Relaxed structures: P63/mmc Ti(0001) on Cmcm DyCl3(010)

18 cells of Ti(0001) on 4 of DyCl3(010), with [11-20] along [001]; the film is strained by −0.8% and −3.7% in the plane and +1.3% along its normal. The learned potential PET-MAD placed the film on the substrate, for up to three pairs of terminations. DFT then relaxed up to 6 Å on each side of the interface, with the rest of the substrate held and the rest of the film rigid, and the same atoms of each slab alone.

The interface (Cl96Dy32Ti90), relaxed in r2SCAN+rVV10:
218
Lattice="0 8.4633 0 -15.1077 0 0 0 0 46.08" pbc="T T F"
Cl -13.219 2.116 6.864
Cl -9.442 2.116 6.864
Cl -5.665 2.116 6.864
Cl -1.889 2.116 6.864
Cl -11.331 4.809 7.597
Cl -7.554 4.809 7.597
Cl -3.777 4.809 7.597
Cl 0 4.809 7.597
Cl -11.33 7.885 7.596
Cl -7.553 7.885 7.596
Cl -3.777 7.885 7.596
Cl 0 7.885 7.596
Dy -11.331 2.116 8.709
Dy -7.554 2.116 8.709
Dy -3.777 2.116 8.709
Dy 0 2.116 8.709
Dy -13.221 6.348 8.929
Dy -9.444 6.348 8.929
Dy -5.667 6.348 8.929
Dy -1.89 6.348 8.929
Cl -13.219 0.564 10.019
Cl -9.442 0.564 10.019
Cl -5.665 0.564 10.019
Cl -1.888 0.564 10.019
Cl -13.219 3.667 10.02
Cl -9.442 3.667 10.02
Cl -5.665 3.667 10.02
Cl -1.888 3.667 10.02
Cl -11.331 6.349 10.775
Cl -7.554 6.349 10.775
Cl -3.777 6.349 10.775
Cl 0 6.349 10.775
Cl -11.331 2.116 12.783
Cl -7.554 2.116 12.783
Cl -3.777 2.116 12.783
Cl 0 2.116 12.783
Cl -13.219 4.795 13.512
Cl -9.442 4.795 13.512
Cl -5.665 4.795 13.512
Cl -1.889 4.795 13.512
Cl -13.219 7.9 13.512
Cl -9.442 7.9 13.512
Cl -5.665 7.9 13.512
Cl -1.889 7.9 13.512
Dy -13.219 2.116 14.639
Dy -9.442 2.116 14.639
Dy -5.665 2.116 14.639
Dy -1.889 2.116 14.639
Dy -11.331 6.348 14.8
Dy -7.554 6.348 14.8
Dy -3.777 6.348 14.8
Dy 0 6.348 14.8
Cl -11.331 0.564 15.927
Cl -7.554 0.564 15.927
Cl -3.777 0.564 15.927
Cl 0 0.564 15.927
Cl -11.331 3.668 15.927
Cl -7.554 3.668 15.927
Cl -3.777 3.668 15.927
Cl 0 3.668 15.927
Cl -13.219 6.348 16.656
Cl -9.442 6.348 16.656
Cl -5.665 6.348 16.656
Cl -1.889 6.348 16.656
Cl -13.219 2.116 18.683
Cl -9.442 2.116 18.683
Cl -5.665 2.116 18.683
Cl -1.889 2.116 18.683
Cl -11.331 4.795 19.411
Cl -7.554 4.795 19.411
Cl -3.777 4.795 19.411
Cl 0 4.795 19.411
Cl -11.331 7.9 19.411
Cl -7.554 7.9 19.411
Cl -3.777 7.9 19.411
Cl 0 7.9 19.411
Dy -11.331 2.116 20.538
Dy -7.554 2.116 20.538
Dy -3.777 2.116 20.538
Dy 0 2.116 20.538
Dy -13.219 6.348 20.699
Dy -9.442 6.348 20.699
Dy -5.665 6.348 20.699
Dy -1.889 6.348 20.699
Cl -13.219 0.564 21.826
Cl -9.442 0.564 21.826
Cl -5.665 0.564 21.826
Cl -1.889 0.564 21.826
Cl -13.219 3.668 21.826
Cl -9.442 3.668 21.826
Cl -5.665 3.668 21.826
Cl -1.889 3.668 21.826
Cl -11.331 6.348 22.555
Cl -7.554 6.348 22.555
Cl -3.777 6.348 22.555
Cl 0 6.348 22.555
Cl -0.028 2.127 24.484
Cl -3.772 2.118 24.638
Cl -5.581 8.041 24.916
Cl -7.641 2.128 25.033
Cl -5.608 4.644 25
Cl -1.942 4.727 25.038
Cl -1.895 7.982 24.99
Cl -13.233 4.743 25.105
Cl -13.179 7.933 25.124
Cl -9.356 4.765 25.159
Cl -9.439 8.028 25.231
Cl -11.355 2.179 25.698
Dy -11.325 6.286 25.93
Dy -7.398 6.404 25.854
Dy -3.786 6.395 25.911
Dy -0.024 6.355 26.001
Dy -1.76 2.102 26.329
Dy -5.552 2.139 26.614
Dy -9.31 1.621 27.201
Cl -0.056 0.429 27.468
Cl -0.064 3.801 27.486
Cl -7.03 0.262 27.775
Cl -3.746 0.406 27.761
Cl -5.588 6.048 27.77
Dy -12.975 2.124 27.867
Cl -3.656 3.596 27.948
Cl -11.402 8.148 28.002
Cl -7.433 3.469 28.079
Cl -11.438 4.611 28.079
Cl -2.047 6.295 28.061
Cl -8.791 6.295 28.197
Cl -13.935 6.371 28.406
Ti -5.552 3.522 29.92
Ti -5.508 0.66 30.022
Ti -0.4 0.824 29.982
Ti -2.954 2.109 30.017
Ti -0.402 3.377 30.001
Ti -10.544 6.346 30.006
Ti -8.009 7.868 30.032
Ti -10.539 0.805 30.148
Ti -13.033 4.833 30.141
Ti -3.008 4.935 30.144
Ti -2.954 7.714 30.07
Ti -10.655 3.391 30.167
Ti -7.987 4.957 30.155
Ti -13.021 7.857 30.17
Ti -8.159 2.17 30.252
Ti -5.48 6.274 30.3
Ti -0.513 6.363 30.269
Ti -13.112 2.116 30.614
Ti -2.088 0.659 32.296
Ti -4.631 2.131 32.251
Ti -2.07 3.552 32.325
Ti -14.675 4.865 32.34
Ti -9.647 4.916 32.331
Ti -12.153 6.351 32.328
Ti -9.605 7.758 32.317
Ti -7.088 0.684 32.37
Ti -7.074 3.581 32.372
Ti -4.596 4.858 32.419
Ti -7.185 6.394 32.409
Ti -14.67 7.83 32.359
Ti -4.581 7.821 32.368
Ti -12.088 0.637 32.5
Ti -9.704 2.123 32.486
Ti -12.132 3.605 32.537
Ti -2.195 6.346 32.454
Ti -14.816 2.108 32.557
Ti -10.57 0.708 34.775
Ti -5.534 0.708 34.775
Ti -0.498 0.708 34.775
Ti -13.088 2.119 34.775
Ti -8.052 2.119 34.775
Ti -3.016 2.119 34.775
Ti -10.57 3.529 34.775
Ti -5.534 3.529 34.775
Ti -0.498 3.529 34.775
Ti -13.088 4.94 34.775
Ti -8.052 4.94 34.775
Ti -3.016 4.94 34.775
Ti -10.57 6.35 34.775
Ti -5.534 6.35 34.775
Ti -0.498 6.35 34.775
Ti -13.088 7.761 34.775
Ti -8.052 7.761 34.775
Ti -3.016 7.761 34.775
Ti -12.171 0.704 37.159
Ti -7.136 0.704 37.159
Ti -2.1 0.704 37.159
Ti -14.689 2.114 37.159
Ti -9.653 2.114 37.159
Ti -4.618 2.114 37.159
Ti -12.171 3.525 37.159
Ti -7.136 3.525 37.159
Ti -2.1 3.525 37.159
Ti -14.689 4.935 37.159
Ti -9.653 4.935 37.159
Ti -4.618 4.935 37.159
Ti -12.171 6.346 37.159
Ti -7.136 6.346 37.159
Ti -2.1 6.346 37.159
Ti -14.689 7.756 37.159
Ti -9.653 7.756 37.159
Ti -4.618 7.756 37.159
Ti -10.55 0.701 39.361
Ti -5.514 0.701 39.361
Ti -0.478 0.701 39.361
Ti -13.068 2.111 39.361
Ti -8.032 2.111 39.361
Ti -2.996 2.111 39.361
Ti -10.55 3.522 39.361
Ti -5.514 3.522 39.361
Ti -0.478 3.522 39.361
Ti -13.068 4.932 39.361
Ti -8.032 4.932 39.361
Ti -2.996 4.932 39.361
Ti -10.55 6.343 39.361
Ti -5.514 6.343 39.361
Ti -0.478 6.343 39.361
Ti -13.068 7.753 39.361
Ti -8.032 7.753 39.361
Ti -2.996 7.753 39.361

The strained slab of P63/mmc Ti(0001) alone (Ti90), relaxed in r2SCAN+rVV10:
90
Lattice="0 8.4633 0 -15.1077 0 0 0 0 22.4" pbc="T T F"
Ti -10.478 0.713 6.613
Ti -5.444 0.716 6.614
Ti -0.406 0.714 6.614
Ti -12.997 2.125 6.608
Ti -7.963 2.123 6.609
Ti -2.928 2.124 6.606
Ti -10.478 3.535 6.608
Ti -5.442 3.536 6.609
Ti -0.407 3.533 6.611
Ti -13 4.946 6.609
Ti -7.962 4.944 6.612
Ti -2.926 4.945 6.612
Ti -10.479 6.353 6.612
Ti -5.443 6.357 6.608
Ti -0.406 6.356 6.609
Ti -12.999 7.767 6.609
Ti -7.962 7.764 6.605
Ti -2.927 7.766 6.609
Ti -12.102 0.714 8.799
Ti -7.068 0.712 8.798
Ti -2.031 0.715 8.797
Ti -14.617 2.125 8.801
Ti -9.584 2.125 8.8
Ti -4.546 2.126 8.8
Ti -12.1 3.535 8.797
Ti -7.063 3.532 8.798
Ti -2.029 3.533 8.798
Ti -14.621 4.946 8.8
Ti -9.584 4.943 8.802
Ti -4.549 4.947 8.8
Ti -12.102 6.356 8.798
Ti -7.065 6.356 8.798
Ti -2.028 6.357 8.799
Ti -14.619 7.765 8.801
Ti -9.582 7.765 8.799
Ti -4.547 7.765 8.8
Ti -10.519 0.714 11.201
Ti -5.483 0.714 11.201
Ti -0.447 0.714 11.201
Ti -13.037 2.125 11.201
Ti -8.001 2.125 11.201
Ti -2.965 2.125 11.201
Ti -10.519 3.535 11.201
Ti -5.483 3.535 11.201
Ti -0.447 3.535 11.201
Ti -13.037 4.946 11.201
Ti -8.001 4.946 11.201
Ti -2.965 4.946 11.201
Ti -10.519 6.357 11.201
Ti -5.483 6.357 11.201
Ti -0.447 6.357 11.201
Ti -13.037 7.767 11.201
Ti -8.001 7.767 11.201
Ti -2.965 7.767 11.201
Ti -12.12 0.71 13.584
Ti -7.085 0.71 13.584
Ti -2.049 0.71 13.584
Ti -14.638 2.12 13.584
Ti -9.602 2.12 13.584
Ti -4.567 2.12 13.584
Ti -12.12 3.531 13.584
Ti -7.085 3.531 13.584
Ti -2.049 3.531 13.584
Ti -14.638 4.941 13.584
Ti -9.602 4.941 13.584
Ti -4.567 4.941 13.584
Ti -12.12 6.352 13.584
Ti -7.085 6.352 13.584
Ti -2.049 6.352 13.584
Ti -14.638 7.763 13.584
Ti -9.602 7.763 13.584
Ti -4.567 7.763 13.584
Ti -10.499 0.707 15.787
Ti -5.463 0.707 15.787
Ti -0.427 0.707 15.787
Ti -13.017 2.117 15.787
Ti -7.981 2.117 15.787
Ti -2.945 2.117 15.787
Ti -10.499 3.528 15.787
Ti -5.463 3.528 15.787
Ti -0.427 3.528 15.787
Ti -13.017 4.939 15.787
Ti -7.981 4.939 15.787
Ti -2.945 4.939 15.787
Ti -10.499 6.349 15.787
Ti -5.463 6.349 15.787
Ti -0.427 6.349 15.787
Ti -13.017 7.76 15.787
Ti -7.981 7.76 15.787
Ti -2.945 7.76 15.787
